Relaxed structures: amorphous Fe48B32Co14Mo6

A learned potential made each cell by melting and quenching, and DFT then relaxed it at 0 K.

A cell of the glass, with its volume free (32 B, 14 Co, 48 Fe and 6 Mo atoms), relaxed in r2SCAN:
100
Lattice="9.9361 0 0 0 9.9361 0 0 0 9.9361" pbc="T T T"
Fe 4.3 0.716 0.019
Co 2.16 2.329 0.037
Fe 4.659 3.057 0.102
Fe 1.768 6.734 0.07
B 4.663 8.706 0.053
B 3.681 7.295 0.207
B 9.342 0.595 0.309
Co 9.312 6.485 0.308
Fe 9.493 2.568 0.472
B 5.82 5.073 0.465
Co 3.821 5.32 0.535
Co 6.494 9.286 0.527
Fe 1.212 4.522 0.576
B 7.742 1.235 0.794
B 7.342 7.261 0.838
Fe 2.931 8.943 1.176
B 2.952 3.715 1.294
Fe 8.683 8.943 1.303
Fe 5.228 7.062 1.546
Fe 1.088 0.696 1.571
B 7.837 3.039 1.694
Fe 6.059 1.916 1.802
B 1.221 2.806 1.853
B 0.838 6.06 1.893
Fe 0.882 8.146 2.048
Fe 3.295 1.798 2.053
Fe 7.057 5.413 2.116
Fe 9.425 4.312 2.315
B 7.264 0.237 2.363
Fe 5.035 9.878 2.459
Fe 2.963 6.809 2.639
Fe 9.041 1.504 2.679
Mo 4.728 4.299 2.682
Fe 8.907 6.831 2.656
Fe 6.747 8.175 2.838
Fe 1.891 4.545 3.008
B 4.463 8.156 3.3
Fe 2.77 9.682 3.484
B 0.652 0.17 3.568
Mo 7.18 3.112 3.827
Co 8.697 9.114 3.838
Fe 4.543 1.947 3.935
B 8.258 5.108 3.897
Fe 1.597 2.16 3.961
Co 5.159 6.499 4.159
Co 6.766 0.686 4.285
B 3.309 3.619 4.297
B 6.529 5.132 4.268
B 3.47 5.407 4.304
Co 0.955 8.206 4.287
B 1.924 6.377 4.393
Co 9.613 3.515 4.66
Co 9.868 5.929 4.755
Fe 7.58 6.965 4.772
Fe 9.345 1.149 5.038
Fe 3.307 7.97 5.121
Fe 5.804 8.627 5.151
B 9.306 7.912 5.448
B 5.575 1.988 5.628
Mo 5.12 4.171 5.736
Fe 1.753 0.177 5.817
Mo 1.984 4.659 5.825
Fe 4.222 0.226 6.039
Co 3.239 2.399 5.961
Co 7.787 4.721 5.959
Fe 7.572 2.217 6.297
Fe 1.292 7.196 6.324
Co 7.854 9.261 6.345
B 6.266 0.589 6.368
B 9.7 4.645 6.417
Fe 0.861 2.581 6.703
Fe 3.962 6.287 6.679
Fe 6.375 6.812 6.816
B 4.656 8.199 6.816
B 9.199 1.127 7.041
Fe 8.879 6.702 7.024
Fe 0.074 9.062 7.228
B 6.828 3.817 7.512
Fe 5.399 2.155 7.771
B 2.152 6.235 7.846
Fe 3.02 1.323 7.97
Co 8.818 3.293 7.959
Fe 5.684 9.531 8.115
Fe 0.46 5.211 8.162
Mo 2.983 8.483 8.247
Mo 2.878 4.096 8.251
B 0.654 7.304 8.339
Fe 5.278 4.783 8.379
Fe 7.981 0.772 8.643
Fe 0.601 1.095 8.604
B 3.597 6.224 8.736
Fe 7.596 5.511 8.805
Fe 7.974 8.124 8.766
B 0.759 3.283 8.861
Fe 5.575 7.118 9.036
B 6.205 1.349 9.639
B 2.242 0.316 9.689
Fe 7.086 3.296 9.723
B 9.214 4.441 9.683
Fe 0.592 8.881 9.665

A cell of the glass, with its volume free (32 B, 14 Co, 48 Fe and 6 Mo atoms), relaxed in r2SCAN:
100
Lattice="9.9619 0 0 0 9.9619 0 0 0 9.9619" pbc="T T T"
B 5.796 6.884 0.119
Mo 7.608 5.615 0.197
B 9.78 5.024 0.348
Mo 4.796 2.283 0.627
Fe 9.167 7.488 0.85
Fe 3.994 6.881 0.97
Co 3.395 4.55 1.114
Fe 1.486 6.532 1.115
B 2.766 8.429 1.131
Fe 2.941 0.521 1.19
Fe 8.61 3.291 1.296
Co 6.312 8.325 1.34
Co 0.922 9.105 1.316
Fe 0.559 1.509 1.402
B 6.458 3.963 1.384
B 5.585 0.323 1.535
Fe 8.34 9.949 1.526
B 2.902 2.493 1.935
Mo 1.206 3.992 1.874
Fe 6.8 1.945 2.09
Co 5.843 5.857 2.137
Fe 9.2 5.652 2.373
Fe 4.275 9.007 2.571
Fe 4.823 3.695 2.835
Fe 7.802 7.673 2.846
B 9.951 0.224 2.968
Co 2.385 7.813 3.062
Fe 4.316 1.391 3.177
B 1.062 6.136 3.224
B 9.416 3.705 3.254
Fe 3.237 5.641 3.307
Fe 0.069 8.072 3.341
Fe 1.961 0.583 3.513
Fe 6.539 9.834 3.48
B 2.517 2.818 3.582
Fe 8.662 1.746 3.703
Mo 7.268 4.082 3.671
B 8.526 9.513 3.789
B 7.111 6.244 4.01
Fe 5.475 7.595 3.991
B 5.357 5.439 4.082
Fe 1.186 4.322 4.27
Fe 6.115 1.989 4.685
Fe 9.127 5.731 4.733
B 1.416 8.761 4.743
B 4.913 9.946 4.716
B 9.341 3.516 4.976
Co 3.642 3.7 4.961
Co 3.373 8.789 5.142
B 7.733 0.421 5.23
B 5.603 4.086 5.192
Fe 1.521 6.712 5.171
Fe 9.899 0.168 5.267
Fe 1.274 2.236 5.463
Mo 8.099 7.989 5.455
B 1.992 0.222 5.625
Fe 4.038 6.399 5.581
Co 3.644 1.327 5.766
B 2.448 4.993 5.758
Co 6.384 5.903 5.854
B 4.963 2.858 6.228
Fe 5.679 8.512 6.22
Fe 8.701 2.094 6.403
Fe 0.374 4.552 6.629
B 9.903 6.709 6.562
Fe 6.123 1.047 6.838
Co 6.866 3.589 6.779
B 3.254 7.793 6.915
Mo 1.036 8.591 6.98
Fe 2.627 3.469 7.18
Fe 4.649 4.757 7.25
Fe 8.166 5.907 7.323
Fe 8.044 9.765 7.325
B 0.027 0.636 7.51
Fe 2.279 6.092 7.455
B 8.919 7.823 7.527
Fe 3.778 9.645 7.539
B 2.634 1.476 7.701
Co 0.734 2.449 8.007
Fe 4.601 2.363 8.145
B 5.855 9.263 8.074
B 6.623 4.972 8.22
Fe 4.839 7.136 8.199
Fe 8.87 4.014 8.53
Co 0.038 6.57 8.768
Fe 7.257 7.91 8.883
Fe 1.588 0.227 9.048
B 3.525 4.026 9.024
Fe 2.408 7.799 9.098
B 3.532 0.943 9.19
Fe 8.839 1.534 9.208
Co 1.519 4.689 9.182
Fe 9.482 9.13 9.18
Fe 6.855 3.008 9.313
B 3.335 5.79 9.276
Fe 6.742 0.44 9.599
Co 5.238 4.94 9.667
Fe 2.334 2.523 9.797
Fe 4.55 9.18 9.816
B 0.283 3.162 9.921

A cell of the glass, with its volume free (32 B, 14 Co, 48 Fe and 6 Mo atoms), relaxed in r2SCAN:
100
Lattice="9.9332 0 0 0 9.9332 0 0 0 9.9332" pbc="T T T"
B 1.038 2.563 0.297
Co 5.898 7.393 0.327
Co 4.073 0.393 0.389
Fe 4.4 4.859 0.551
Fe 0.289 5.339 0.601
B 4.052 8.24 0.572
Fe 8.001 1.667 0.667
B 4.465 2.564 0.719
B 8.319 4.658 0.963
Fe 8.339 7.042 1.015
Co 2.629 6.728 1.139
B 9.706 8.652 1.119
Fe 2.288 4.135 1.32
Fe 0.126 0.749 1.524
Fe 2.116 9.01 1.598
B 5.377 9.045 1.568
B 0.593 7.146 1.731
Fe 7.66 9.236 1.773
Fe 5.8 1.315 1.878
Fe 9.818 3.251 2.023
Fe 6.469 5.578 1.97
Mo 2.468 1.805 2.126
Fe 7.393 3.433 2.344
B 6.22 7.624 2.312
B 1.389 5.644 2.373
Fe 4.834 3.405 2.465
B 4.005 9.921 2.452
Fe 9.226 5.511 2.826
Fe 4.078 7.843 2.886
Fe 3.67 5.406 3.002
Fe 9.834 8.768 3.105
Fe 8.31 1.218 3.226
Co 7.783 7.258 3.443
B 0.543 1.923 3.536
B 3.253 3.189 3.638
Fe 1.689 7.277 3.629
Fe 6.046 9.34 3.654
B 5.967 4.414 3.767
Fe 4.285 1.331 4.025
B 7.427 5.266 3.955
B 8.132 9.187 4.047
Fe 1.994 9.913 3.954
Mo 1.356 4.173 4.09
Co 6.403 2.39 4.232
Co 5.633 6.458 4.344
Fe 8.677 3.44 4.43
B 9.6 7.242 4.477
Co 4.37 4.058 5.022
Co 3.342 6.508 5.043
Fe 8.941 5.596 5.327
Fe 7.363 0.395 5.491
Fe 2.521 2.256 5.458
Co 0.067 8.885 5.499
B 3.354 0.363 5.633
Mo 9.72 1.569 5.642
Fe 7.547 7.803 5.667
Mo 4.851 8.745 5.773
Fe 6.575 4.551 5.944
Fe 1.114 6.485 5.858
B 1.642 0.481 6.131
B 7.397 2.431 6.055
B 0.447 4.07 6.074
B 4.812 5.745 6.199
Mo 5.244 1.654 6.374
Fe 2.366 8.507 6.399
Fe 2.562 4.627 6.739
B 8.713 9.605 6.919
B 7.987 5.791 7.025
Fe 8.571 3.733 7.115
B 3.481 2.753 7.266
Co 3.633 6.803 7.397
Fe 6.188 6.729 7.533
Co 6.86 9.182 7.528
B 6.604 3.088 7.571
Fe 9.031 7.544 7.55
Fe 3.177 0.673 7.711
Mo 1.093 2.447 7.691
Fe 4.882 4.338 7.821
B 1.499 7.062 7.765
Fe 0.585 9.788 7.817
Fe 0.209 5.317 7.874
Fe 7.96 1.495 7.982
Fe 4.744 8.722 8.351
Fe 5.233 1.93 8.802
Co 2.452 5.606 9.029
B 7.348 7.871 9.017
Fe 7.839 5.659 9.08
Fe 2.525 8.422 9.051
Fe 3.068 3.028 9.254
B 1.242 4.067 9.287
B 5.792 5.619 9.314
B 9.824 1.313 9.353
Co 9.198 3.386 9.438
B 4.17 6.768 9.379
Fe 8.679 9.405 9.357
Fe 0.461 7.399 9.53
Co 1.919 0.906 9.675
Fe 6.367 9.916 9.733
B 0.744 9.396 9.837
Fe 6.571 3.647 9.863

A cell of the glass, with its volume free (32 B, 14 Co, 48 Fe and 6 Mo atoms), relaxed in r2SCAN:
100
Lattice="9.9311 0 0 0 9.9311 0 0 0 9.9311" pbc="T T T"
Fe 6.837 7.118 0.144
Fe 3.949 0.922 0.274
Co 3.685 6.144 0.255
B 1.647 6.863 0.271
Fe 6.694 1.724 0.452
B 6.202 3.754 0.735
Mo 4.083 3.489 0.939
B 9.522 4.703 0.985
B 7.133 9.392 0.984
Co 1.682 4.701 1.128
Co 1.808 0.501 1.227
Co 0.001 2.715 1.271
Mo 9.285 8.542 1.399
Fe 4.94 7.871 1.584
B 0.488 6.333 1.689
B 2.176 2.581 1.779
Fe 8.224 6.159 1.818
Fe 7.859 3.495 1.862
B 3.449 9.424 1.949
B 0.039 0.562 2.038
Fe 5.784 5.469 1.991
Co 2.301 7.624 2.037
B 3.445 5.441 2.057
Fe 5.532 0.335 2.214
Fe 8.014 1.008 2.274
Co 7.071 8.294 2.698
Fe 3.501 1.348 3.008
B 1.724 5.9 3.031
Fe 5.833 2.635 3.081
Fe 0.808 1.99 3.239
Fe 2.819 3.896 3.358
Mo 9.67 4.7 3.36
B 5.543 6.954 3.531
Fe 0.009 7.357 3.49
B 7.354 4.218 3.633
Fe 1.771 9.568 3.583
Co 3.652 6.308 3.777
Fe 4.323 8.752 3.831
Co 9.328 9.67 3.826
Co 7.427 6.308 3.996
B 2.042 7.541 4.059
Co 8.525 2.469 4.262
Fe 5.425 4.672 4.348
Fe 7.007 0.252 4.453
B 5.033 0.939 4.533
B 2.282 1.766 4.631
B 6.43 8.082 4.568
Fe 4.038 2.667 5.134
Fe 1.282 3.44 5.066
Fe 1.307 5.948 5.116
B 9.127 6.249 5.126
Fe 0.609 0.982 5.556
Fe 7.636 4.679 5.65
B 9.732 4.67 5.592
Fe 3.051 0.217 5.716
Fe 5.414 6.687 5.733
Fe 0.49 8.173 5.741
B 8.762 9.568 5.728
Fe 3.028 7.697 5.846
Co 5.355 9.229 5.888
B 8.39 1.287 6.026
Mo 3.292 4.973 6.025
Fe 7.936 7.721 6.1
Mo 6.443 2.424 6.183
B 5.462 4.517 6.488
Fe 9.427 2.974 6.689
B 1.15 4.604 6.903
Fe 7.161 0.004 7.142
Fe 2.189 2.604 7.069
B 4.265 3.262 7.145
Fe 9.274 5.733 7.261
B 1.815 8.822 7.271
Fe 4.521 1.152 7.419
Fe 9.711 0.048 7.506
B 7.88 3.908 7.673
Fe 6.758 5.59 7.766
Co 6.176 7.883 7.806
Fe 3.966 8.745 7.76
Mo 1.756 6.613 7.909
B 9.64 7.753 7.865
Fe 4.478 6.122 7.966
B 0.485 1.966 8.229
B 8.033 7.067 8.273
Fe 2.158 0.569 8.387
B 6.271 1.385 8.359
Fe 8.215 2.005 8.455
Fe 5.73 3.39 8.584
Fe 2.891 4.423 8.645
B 3.687 2.518 8.745
Fe 0.226 4.071 8.854
Fe 8.215 8.965 9.075
Co 0.854 8.635 9.321
B 4.859 7.678 9.367
Fe 5.74 9.59 9.429
Fe 1.841 2.497 9.697
Fe 7.76 4.637 9.673
Fe 9.601 6.475 9.671
Co 9.734 0.835 9.845
B 5.572 5.17 9.753
Fe 3.075 8.544 9.926
